Relaxed structures from a DFT study of these cases:
- tricarbonyl(trimethylenemethane)ruthenium adsorbed on a full inhibitor layer of ethanethiol (bound by EtSH → C2H5S* + ½ H2; 5.0 per nm²) on bare TiN(100)
- the reaction Ru(tmm)(CO)3 → Ru(tmm)(CO)2* + CO* (Ru(tmm)(CO)3 = tricarbonyl(trimethylenemethane)ruthenium) at a full inhibitor layer of ethanethiol (bound by EtSH → C2H5S* + ½ H2; 5.0 per nm²) on bare TiN(100)
- the reaction [C2H5S]* + Ru(tmm)(CO)3 → [C2H5S]Ru(tmm)(CO)2* + CO (Ru(tmm)(CO)3 = tricarbonyl(trimethylenemethane)ruthenium) at a full inhibitor layer of ethanethiol (bound by EtSH → C2H5S* + ½ H2; 5.0 per nm²) on bare TiN(100)
- tricarbonyl(trimethylenemethane)ruthenium adsorbed on a full inhibitor layer of ethanethiol (bound by EtSH → C2H5S* + ½ H2; 5.0 per nm²), less one molecule per cell, on bare TiN(100)
- the reaction [C2H5S]* + Ru(tmm)(CO)3 → [C2H5S]Ru(tmm)(CO)2* + CO (Ru(tmm)(CO)3 = tricarbonyl(trimethylenemethane)ruthenium) at a full inhibitor layer of ethanethiol (bound by EtSH → C2H5S* + ½ H2; 5.0 per nm²), less one molecule per cell, on bare TiN(100)
- the reaction Ru(tmm)(CO)3 → Ru(tmm)(CO)2* + CO* (Ru(tmm)(CO)3 = tricarbonyl(trimethylenemethane)ruthenium) at a full inhibitor layer of ethanethiol (bound by EtSH → C2H5S* + ½ H2; 5.0 per nm²), less one molecule per cell, on bare TiN(100)

They can include metastable forms and reference structures, such as a clean host or a free molecule. Learned potentials proposed many of the starting structures, and made any amorphous part.

A slab (C25H51N80O3RuS9Ti80), relaxed in r2SCAN+rVV10 with the first 80 atoms held:
249
Lattice="13.3585 0 0 0 13.3585 0 0 0 30" pbc="T T F"
N 0 0 6
N 6.679 0 6
Ti 4.676 0.668 6
Ti 11.355 0.668 6
N 2.672 1.336 6
N 9.351 1.336 6
Ti 0.668 2.004 6
Ti 7.347 2.004 6
N 5.343 2.672 6
N 12.023 2.672 6
Ti 3.34 3.34 6
Ti 10.019 3.34 6
N 1.336 4.008 6
N 8.015 4.008 6
Ti 6.011 4.676 6
Ti 12.691 4.676 6
N 4.008 5.343 6
N 10.687 5.343 6
Ti 2.004 6.011 6
Ti 8.683 6.011 6
N 0 6.679 6
N 6.679 6.679 6
Ti 4.676 7.347 6
Ti 11.355 7.347 6
N 2.672 8.015 6
N 9.351 8.015 6
Ti 0.668 8.683 6
Ti 7.347 8.683 6
N 5.343 9.351 6
N 12.023 9.351 6
Ti 3.34 10.019 6
Ti 10.019 10.019 6
N 1.336 10.687 6
N 8.015 10.687 6
Ti 6.011 11.355 6
Ti 12.691 11.355 6
N 4.008 12.023 6
N 10.687 12.023 6
Ti 2.004 12.691 6
Ti 8.683 12.691 6
Ti 0 0 8.112
Ti 6.679 0 8.112
N 4.676 0.668 8.112
N 11.355 0.668 8.112
Ti 2.672 1.336 8.112
Ti 9.351 1.336 8.112
N 0.668 2.004 8.112
N 7.347 2.004 8.112
Ti 5.343 2.672 8.112
Ti 12.023 2.672 8.112
N 3.34 3.34 8.112
N 10.019 3.34 8.112
Ti 1.336 4.008 8.112
Ti 8.015 4.008 8.112
N 6.011 4.676 8.112
N 12.691 4.676 8.112
Ti 4.008 5.343 8.112
Ti 10.687 5.343 8.112
N 2.004 6.011 8.112
N 8.683 6.011 8.112
Ti 0 6.679 8.112
Ti 6.679 6.679 8.112
N 4.676 7.347 8.112
N 11.355 7.347 8.112
Ti 2.672 8.015 8.112
Ti 9.351 8.015 8.112
N 0.668 8.683 8.112
N 7.347 8.683 8.112
Ti 5.343 9.351 8.112
Ti 12.023 9.351 8.112
N 3.34 10.019 8.112
N 10.019 10.019 8.112
Ti 1.336 10.687 8.112
Ti 8.015 10.687 8.112
N 6.011 11.355 8.112
N 12.691 11.355 8.112
Ti 4.008 12.023 8.112
Ti 10.687 12.023 8.112
N 2.004 12.691 8.112
N 8.683 12.691 8.112
N 0.007 0.006 10.227
Ti 11.325 0.641 10.209
Ti 4.68 0.678 10.23
N 2.674 1.338 10.237
Ti 7.344 1.998 10.247
Ti 0.681 2.05 10.204
N 12.023 2.673 10.243
Ti 3.357 3.335 10.228
Ti 10.029 3.355 10.237
N 1.342 4.011 10.249
Ti 6.022 4.671 10.229
Ti 12.696 4.699 10.226
N 4.01 5.341 10.248
Ti 1.994 5.995 10.229
Ti 8.676 6.009 10.238
Ti 4.673 7.338 10.24
Ti 0.669 8.694 10.237
Ti 7.352 8.679 10.225
N 5.344 9.345 10.249
Ti 3.341 10.006 10.215
Ti 10.012 10.051 10.238
Ti 12.651 11.347 10.22
Ti 5.996 11.361 10.236
Ti 2.04 12.68 10.205
Ti 8.705 12.666 10.234
N 9.348 1.333 10.262
N 5.352 2.67 10.26
N 8.022 4.001 10.251
N 10.69 5.349 10.26
N 0.002 6.694 10.267
N 6.678 6.679 10.258
Ti 11.351 7.342 10.261
N 2.667 8.007 10.256
N 9.354 8.02 10.259
N 12.013 9.352 10.265
N 1.331 10.692 10.253
N 8.002 10.686 10.253
N 4.011 12.02 10.255
N 10.684 12.021 10.268
N 6.686 13.355 10.252
Ti 13.357 0.009 12.188
Ti 2.682 1.337 12.239
Ti 12.04 2.7 12.242
Ti 6.648 0.007 12.269
N 4.674 0.662 12.34
N 11.418 0.668 12.251
N 0.669 1.99 12.291
N 3.347 3.332 12.324
N 10.021 3.308 12.345
Ti 8.027 3.999 12.264
N 6.025 4.684 12.308
N 12.716 4.685 12.3
Ti 4.007 5.333 12.251
N 2.015 5.965 12.279
N 8.683 6.012 12.324
Ti 0.014 6.7 12.3
Ti 9.346 7.991 12.269
N 0.637 8.73 12.328
N 7.347 8.694 12.287
Ti 5.33 9.336 12.255
N 3.338 9.983 12.283
N 9.971 10.036 12.296
Ti 1.372 10.7 12.268
N 5.973 11.356 12.313
N 12.712 11.418 12.275
N 1.985 12.724 12.29
N 8.681 12.67 12.274
Ti 9.397 1.297 12.364
N 7.363 1.988 12.351
N 4.656 7.339 12.366
N 11.352 7.359 12.401
Ti 2.645 8.016 12.431
Ti 12.01 9.394 12.382
Ti 3.98 12.012 12.439
Ti 5.359 2.678 12.501
Ti 1.33 3.994 12.483
Ti 10.701 5.325 12.476
Ti 6.663 6.689 12.487
Ti 7.992 10.696 12.462
Ti 10.691 12.021 12.74
H 7.472 13.326 14.468
S 10.001 0.29 14.641
H 2.904 2.008 14.584
H 7.382 4.238 14.589
H 8.582 8.495 14.555
S 11.453 10.339 14.624
H 5.908 12.441 14.623
H 11.703 2.031 14.665
S 1.925 7.772 14.717
H 0.106 11.659 14.747
S 3.304 11.788 14.748
H 1.265 1.305 14.762
S 1.204 3.709 14.842
S 10.768 4.878 14.81
H 9.115 6.784 14.796
S 6.726 7 14.839
H 4.013 9.511 14.829
S 7.814 10.965 14.823
S 5.428 2.852 14.862
H 3.242 5.763 14.88
H 7.817 2.532 14.964
H 12.866 6.034 14.993
C 6.923 12.545 15.024
C 1.954 2.071 15.142
C 8.433 7.569 15.139
H 12.329 0.467 15.231
C 7.149 3.36 15.22
C 11.479 1.154 15.285
H 11.509 7.127 15.288
H 0.367 10.014 15.321
H 4.136 7.188 15.449
H 5.306 10.579 15.398
C 13.039 10.863 15.371
C 11.901 6.13 15.507
C 3.171 6.679 15.485
C 4.233 10.385 15.456
C 6.846 12.982 16.475
H 6.244 0.533 16.55
C 2.254 1.831 16.61
C 8.686 7.875 16.604
H 2.692 0.838 16.734
C 11.252 1.63 16.708
C 7.323 3.774 16.668
H 9.698 8.266 16.73
H 10.402 2.313 16.751
H 8.363 4.062 16.844
C 12.887 11.337 16.804
H 6.683 4.626 16.9
H 1.86 5.76 16.934
C 2.804 6.305 16.909
H 2.755 9.844 16.935
C 3.815 10.104 16.887
H 12.158 12.145 16.881
H 7.845 13.179 16.867
H 2.962 2.573 16.979
C 12.103 5.931 16.997
H 7.986 8.629 16.968
H 12.135 2.17 17.06
H 6.377 12.203 17.08
H 1.34 1.892 17.203
H 12.538 4.95 17.197
H 8.578 6.969 17.202
H 0.493 11.698 17.172
H 7.073 2.95 17.337
H 3.581 5.661 17.331
H 4.394 9.264 17.282
H 11.057 0.792 17.379
H 12.782 6.695 17.384
H 12.55 10.524 17.448
H 11.155 6.005 17.533
H 2.714 7.195 17.534
H 3.991 10.971 17.526
O 9.761 10.924 17.729
C 9.406 11.521 18.635
O 8.842 1.951 19.164
C 8.839 0.865 19.525
O 5.886 11.881 19.981
C 7.007 12.1 20.051
Ru 8.878 12.447 20.227
H 11.633 11.874 20.728
C 10.919 12.57 21.149
H 10.053 10.047 21.233
H 11.271 0.225 21.295
C 9.374 10.783 21.644
C 9.888 12.069 22.004
H 8.518 10.395 22.18
C 8.9 13.028 22.39
H 9.207 0.692 22.566
H 8.033 12.688 22.942

A slab (C25H51N80O3RuS9Ti80), relaxed in r2SCAN+rVV10 with the first 80 atoms held:
249
Lattice="13.3585 0 0 0 13.3585 0 0 0 30" pbc="T T F"
N 0 0 6
N 6.679 0 6
Ti 4.676 0.668 6
Ti 11.355 0.668 6
N 2.672 1.336 6
N 9.351 1.336 6
Ti 0.668 2.004 6
Ti 7.347 2.004 6
N 5.343 2.672 6
N 12.023 2.672 6
Ti 3.34 3.34 6
Ti 10.019 3.34 6
N 1.336 4.008 6
N 8.015 4.008 6
Ti 6.011 4.676 6
Ti 12.691 4.676 6
N 4.008 5.343 6
N 10.687 5.343 6
Ti 2.004 6.011 6
Ti 8.683 6.011 6
N 0 6.679 6
N 6.679 6.679 6
Ti 4.676 7.347 6
Ti 11.355 7.347 6
N 2.672 8.015 6
N 9.351 8.015 6
Ti 0.668 8.683 6
Ti 7.347 8.683 6
N 5.343 9.351 6
N 12.023 9.351 6
Ti 3.34 10.019 6
Ti 10.019 10.019 6
N 1.336 10.687 6
N 8.015 10.687 6
Ti 6.011 11.355 6
Ti 12.691 11.355 6
N 4.008 12.023 6
N 10.687 12.023 6
Ti 2.004 12.691 6
Ti 8.683 12.691 6
Ti 0 0 8.112
Ti 6.679 0 8.112
N 4.676 0.668 8.112
N 11.355 0.668 8.112
Ti 2.672 1.336 8.112
Ti 9.351 1.336 8.112
N 0.668 2.004 8.112
N 7.347 2.004 8.112
Ti 5.343 2.672 8.112
Ti 12.023 2.672 8.112
N 3.34 3.34 8.112
N 10.019 3.34 8.112
Ti 1.336 4.008 8.112
Ti 8.015 4.008 8.112
N 6.011 4.676 8.112
N 12.691 4.676 8.112
Ti 4.008 5.343 8.112
Ti 10.687 5.343 8.112
N 2.004 6.011 8.112
N 8.683 6.011 8.112
Ti 0 6.679 8.112
Ti 6.679 6.679 8.112
N 4.676 7.347 8.112
N 11.355 7.347 8.112
Ti 2.672 8.015 8.112
Ti 9.351 8.015 8.112
N 0.668 8.683 8.112
N 7.347 8.683 8.112
Ti 5.343 9.351 8.112
Ti 12.023 9.351 8.112
N 3.34 10.019 8.112
N 10.019 10.019 8.112
Ti 1.336 10.687 8.112
Ti 8.015 10.687 8.112
N 6.011 11.355 8.112
N 12.691 11.355 8.112
Ti 4.008 12.023 8.112
Ti 10.687 12.023 8.112
N 2.004 12.691 8.112
N 8.683 12.691 8.112
N 0.002 0.007 10.227
Ti 11.323 0.638 10.208
Ti 4.679 0.686 10.226
N 2.673 1.341 10.235
Ti 7.343 1.999 10.24
Ti 0.681 2.051 10.204
N 12.022 2.672 10.242
Ti 3.356 3.342 10.228
Ti 10.028 3.353 10.237
N 1.342 4.013 10.247
N 8.021 4.002 10.248
Ti 6.02 4.671 10.232
Ti 12.694 4.697 10.221
N 4.01 5.342 10.248
Ti 1.996 6 10.228
Ti 8.681 6.008 10.232
Ti 4.673 7.337 10.24
Ti 0.679 8.704 10.246
Ti 7.356 8.673 10.223
N 5.343 9.343 10.247
Ti 3.331 9.999 10.219
Ti 10.011 10.054 10.242
Ti 12.666 11.341 10.235
Ti 6.001 11.357 10.226
Ti 2.027 12.674 10.194
Ti 8.699 12.664 10.236
N 6.683 13.356 10.248
N 9.347 1.331 10.261
N 5.351 2.672 10.261
N 10.692 5.35 10.257
N 0.001 6.697 10.263
N 6.68 6.677 10.256
Ti 11.352 7.349 10.264
N 2.669 8.005 10.255
N 9.357 8.02 10.258
N 12.017 9.354 10.277
N 1.335 10.692 10.27
N 8 10.684 10.254
N 4.009 12.021 10.261
N 10.687 12.021 10.276
Ti 13.351 0.007 12.189
N 11.415 0.67 12.25
Ti 2.679 1.348 12.234
Ti 12.039 2.694 12.241
N 1.977 12.746 12.223
Ti 6.646 0.007 12.258
N 4.665 0.661 12.347
N 0.667 1.991 12.293
N 7.361 1.987 12.345
N 3.346 3.337 12.33
Ti 8.026 3.995 12.26
N 6.025 4.682 12.316
N 12.711 4.687 12.294
Ti 4.012 5.334 12.255
N 2.011 5.971 12.278
N 8.693 6.006 12.304
Ti 0 6.697 12.284
Ti 9.357 7.994 12.272
N 7.344 8.686 12.285
Ti 5.328 9.334 12.25
N 3.36 9.969 12.277
N 9.958 10.031 12.28
N 5.958 11.366 12.304
N 12.727 11.415 12.303
N 8.663 12.659 12.29
Ti 9.382 1.305 12.361
N 10.019 3.31 12.355
N 4.672 7.336 12.36
N 11.355 7.362 12.393
N 0.652 8.725 12.369
Ti 12.038 9.412 12.389
Ti 1.406 10.704 12.35
Ti 3.984 12.024 12.383
Ti 5.36 2.673 12.504
Ti 1.325 4.001 12.478
Ti 10.699 5.317 12.475
Ti 6.679 6.685 12.486
Ti 2.649 8.008 12.454
Ti 7.966 10.69 12.466
Ti 10.664 12.026 12.707
H 8.568 8.596 14.527
H 7.312 13.223 14.492
S 9.948 0.315 14.625
H 2.885 2.067 14.616
H 7.429 4.165 14.583
H 9.281 6.926 14.592
S 11.238 10.401 14.584
S 2.749 11.799 14.556
H 11.493 2.187 14.68
H 3.341 5.614 14.706
H 1.264 1.343 14.818
S 1.159 3.746 14.831
S 10.811 4.963 14.827
H 12.951 6.057 14.843
S 6.899 6.896 14.831
S 2.155 7.707 14.769
S 7.594 10.841 14.83
H 5.747 12.401 14.81
S 5.465 2.791 14.875
H 7.851 2.457 14.963
C 8.557 7.622 15.039
H 12.299 0.645 15.063
H 13.286 11.592 15.051
C 6.801 12.458 15.107
C 11.402 1.247 15.239
C 1.936 2.132 15.174
C 7.192 3.291 15.219
H 11.644 7.202 15.189
H 4.382 6.96 15.252
C 12.021 6.2 15.413
C 3.396 6.506 15.354
H 4.627 10.561 15.46
C 12.513 11.118 15.665
C 3.615 10.784 15.809
H 3.086 9.833 15.887
H 0.28 9.299 16.011
H 12.006 11.898 16.239
C 8.913 7.837 16.497
C 2.237 1.946 16.649
H 9.905 8.289 16.574
C 13.125 10.074 16.582
C 6.926 12.895 16.557
H 6.373 0.468 16.709
C 11.26 1.594 16.709
C 7.387 3.719 16.661
H 2.661 0.954 16.812
H 8.427 4.024 16.811
C 3.141 6.07 16.784
H 7.974 13.055 16.812
H 10.36 2.188 16.875
H 6.745 4.568 16.896
H 2.173 5.575 16.871
C 12.327 6.043 16.89
H 12.119 2.19 17.027
H 2.954 2.692 16.992
H 8.919 6.883 17.028
H 8.199 8.511 16.97
H 12.725 5.047 17.094
H 3.917 5.363 17.091
C 3.645 11.518 17.139
H 4.154 12.479 17.052
H 1.325 2.039 17.242
H 13.077 6.78 17.19
H 12.359 9.597 17.197
H 0.498 10.541 17.247
H 6.519 12.13 17.219
H 11.201 0.696 17.326
H 7.153 2.902 17.345
O 5.384 8.642 17.251
H 11.43 6.192 17.495
H 3.161 6.926 17.461
H 2.632 11.709 17.5
H 4.17 10.92 17.887
C 5.633 8.115 18.234
O 5.312 4.434 19.368
C 5.574 5.532 19.556
O 9 7.185 19.839
C 7.857 7.243 19.854
Ru 5.951 7.362 19.964
H 3.396 8.613 20.221
H 5.341 10.103 20.505
C 3.927 7.857 20.786
H 3.349 6.987 21.076
C 5.83 9.313 21.062
C 5.032 8.255 21.601
H 6.746 9.587 21.571
C 5.77 7.181 22.191
H 5.236 6.297 22.516
H 6.684 7.409 22.725

A slab (C25H51N80O3RuS9Ti80), relaxed in r2SCAN+rVV10 with the first 80 atoms held:
249
Lattice="13.3585 0 0 0 13.3585 0 0 0 30" pbc="T T F"
N 0 0 6
N 6.679 0 6
Ti 4.676 0.668 6
Ti 11.355 0.668 6
N 2.672 1.336 6
N 9.351 1.336 6
Ti 0.668 2.004 6
Ti 7.347 2.004 6
N 5.343 2.672 6
N 12.023 2.672 6
Ti 3.34 3.34 6
Ti 10.019 3.34 6
N 1.336 4.008 6
N 8.015 4.008 6
Ti 6.011 4.676 6
Ti 12.691 4.676 6
N 4.008 5.343 6
N 10.687 5.343 6
Ti 2.004 6.011 6
Ti 8.683 6.011 6
N 0 6.679 6
N 6.679 6.679 6
Ti 4.676 7.347 6
Ti 11.355 7.347 6
N 2.672 8.015 6
N 9.351 8.015 6
Ti 0.668 8.683 6
Ti 7.347 8.683 6
N 5.343 9.351 6
N 12.023 9.351 6
Ti 3.34 10.019 6
Ti 10.019 10.019 6
N 1.336 10.687 6
N 8.015 10.687 6
Ti 6.011 11.355 6
Ti 12.691 11.355 6
N 4.008 12.023 6
N 10.687 12.023 6
Ti 2.004 12.691 6
Ti 8.683 12.691 6
Ti 0 0 8.112
Ti 6.679 0 8.112
N 4.676 0.668 8.112
N 11.355 0.668 8.112
Ti 2.672 1.336 8.112
Ti 9.351 1.336 8.112
N 0.668 2.004 8.112
N 7.347 2.004 8.112
Ti 5.343 2.672 8.112
Ti 12.023 2.672 8.112
N 3.34 3.34 8.112
N 10.019 3.34 8.112
Ti 1.336 4.008 8.112
Ti 8.015 4.008 8.112
N 6.011 4.676 8.112
N 12.691 4.676 8.112
Ti 4.008 5.343 8.112
Ti 10.687 5.343 8.112
N 2.004 6.011 8.112
N 8.683 6.011 8.112
Ti 0 6.679 8.112
Ti 6.679 6.679 8.112
N 4.676 7.347 8.112
N 11.355 7.347 8.112
Ti 2.672 8.015 8.112
Ti 9.351 8.015 8.112
N 0.668 8.683 8.112
N 7.347 8.683 8.112
Ti 5.343 9.351 8.112
Ti 12.023 9.351 8.112
N 3.34 10.019 8.112
N 10.019 10.019 8.112
Ti 1.336 10.687 8.112
Ti 8.015 10.687 8.112
N 6.011 11.355 8.112
N 12.691 11.355 8.112
Ti 4.008 12.023 8.112
Ti 10.687 12.023 8.112
N 2.004 12.691 8.112
N 8.683 12.691 8.112
N 0.001 0.007 10.228
Ti 11.323 0.64 10.211
Ti 4.68 0.682 10.226
N 2.673 1.339 10.233
Ti 7.347 1.998 10.245
Ti 0.679 2.05 10.202
N 12.022 2.675 10.245
Ti 3.357 3.337 10.224
Ti 10.029 3.354 10.236
N 1.342 4.01 10.247
Ti 6.024 4.666 10.227
Ti 12.698 4.703 10.227
N 4.011 5.34 10.245
Ti 1.99 5.993 10.227
Ti 8.677 6.008 10.237
Ti 4.678 7.334 10.234
Ti 0.668 8.704 10.236
Ti 7.355 8.677 10.22
N 5.342 9.342 10.247
Ti 3.335 10.003 10.215
Ti 10.01 10.054 10.237
Ti 12.663 11.345 10.231
Ti 6.002 11.356 10.225
Ti 2.026 12.678 10.196
Ti 8.701 12.664 10.236
N 6.684 13.355 10.25
N 9.348 1.331 10.264
N 5.352 2.669 10.259
N 8.023 4.001 10.25
N 10.692 5.35 10.261
N 0.006 6.697 10.278
N 6.68 6.676 10.254
Ti 11.36 7.342 10.266
N 2.668 8.005 10.256
N 9.358 8.019 10.257
N 12.013 9.354 10.27
N 1.335 10.693 10.27
N 8.001 10.684 10.251
N 4.009 12.02 10.256
N 10.687 12.022 10.275
Ti 13.35 0.011 12.191
Ti 2.682 1.343 12.233
Ti 12.036 2.703 12.248
Ti 4.007 5.325 12.246
N 1.978 12.746 12.241
Ti 6.647 0.005 12.263
N 4.668 0.658 12.349
N 11.414 0.673 12.259
N 0.667 1.989 12.283
N 7.362 1.986 12.35
N 3.347 3.331 12.325
N 10.018 3.308 12.341
Ti 8.028 3.999 12.265
N 6.025 4.68 12.307
N 12.719 4.691 12.304
N 2.026 5.955 12.27
N 8.683 6.012 12.324
Ti 0.033 6.702 12.337
Ti 9.348 7.991 12.265
N 0.638 8.747 12.306
N 7.35 8.688 12.28
Ti 5.334 9.33 12.254
N 3.356 9.96 12.275
N 9.958 10.033 12.279
Ti 1.4 10.711 12.345
N 5.964 11.359 12.3
N 12.721 11.418 12.305
N 8.667 12.659 12.287
Ti 9.392 1.3 12.366
N 4.656 7.332 12.365
N 11.358 7.358 12.411
Ti 2.654 8.015 12.4
Ti 12.024 9.398 12.387
Ti 3.987 12.015 12.376
Ti 5.361 2.672 12.499
Ti 1.325 3.991 12.476
Ti 10.709 5.331 12.478
Ti 6.661 6.686 12.476
Ti 7.971 10.688 12.465
Ti 10.673 12.017 12.718
H 8.593 8.444 14.528
H 7.352 13.232 14.514
S 9.941 0.252 14.628
H 2.889 2.017 14.596
H 7.347 4.279 14.59
S 1.697 7.731 14.63
S 11.286 10.297 14.589
S 2.854 11.693 14.574
H 1.263 1.273 14.724
H 11.731 1.898 14.71
H 5.768 12.393 14.671
S 1.145 3.673 14.829
S 10.724 4.812 14.796
H 9.062 6.725 14.824
S 6.681 7.017 14.825
S 7.62 10.85 14.827
H 7.841 2.577 14.916
S 5.443 2.831 14.868
H 3.028 5.753 14.976
H 3.748 9.508 14.981
C 1.923 2.051 15.129
C 8.403 7.54 15.138
H 13.22 11.644 15.08
C 6.79 12.456 15.065
C 7.156 3.38 15.204
H 12.768 5.996 15.213
H 12.204 0.351 15.434
C 11.395 1.085 15.364
H 11.374 7.062 15.388
C 11.759 6.066 15.63
C 2.864 6.671 15.555
H 3.816 7.206 15.62
H 0.052 9.99 15.632
C 3.741 10.438 15.558
C 12.709 10.827 15.598
H 4.778 10.76 15.679
C 6.758 12.871 16.526
H 6.218 0.459 16.624
C 2.187 1.798 16.602
H 10.253 2.387 16.65
C 8.653 7.892 16.591
H 2.642 0.813 16.726
C 11.062 1.66 16.728
C 7.362 3.766 16.657
H 9.684 8.232 16.72
H 8.383 4.129 16.797
H 2.041 9.902 16.779
H 6.673 4.563 16.942
H 1.386 5.788 16.858
C 2.335 6.318 16.933
H 7.992 8.696 16.914
C 3.075 10.223 16.906
H 7.772 12.995 16.908
H 2.866 2.551 17.003
C 12.267 11.237 16.992
H 11.496 12.008 16.951
H 11.936 2.176 17.132
C 11.796 5.832 17.129
H 6.252 12.114 17.128
H 1.254 1.829 17.169
H 8.487 7.02 17.226
H 7.202 2.91 17.316
H 10.762 0.876 17.426
H 12.242 4.862 17.355
H 3.045 5.665 17.447
H 2.194 7.214 17.54
H 3.599 9.445 17.466
H 11.85 10.387 17.534
H 3.084 11.14 17.499
H 10.792 5.853 17.557
H 5.675 6.588 17.614
H 12.394 6.607 17.615
H 13.119 11.623 17.558
H 5.673 8.41 17.771
C 5.543 7.45 18.256
C 4.69 7.351 19.397
O 8.562 5.078 19.484
H 4.831 5.188 19.464
C 7.832 5.912 19.772
H 4.794 9.476 19.822
O 8.497 9.641 19.756
C 7.803 8.753 19.952
C 4.717 6.085 20.061
Ru 6.595 7.295 20.23
C 4.697 8.491 20.26
H 4.18 5.971 20.994
H 4.161 8.438 21.2
C 6.813 7.156 22.126
O 6.896 7.079 23.264
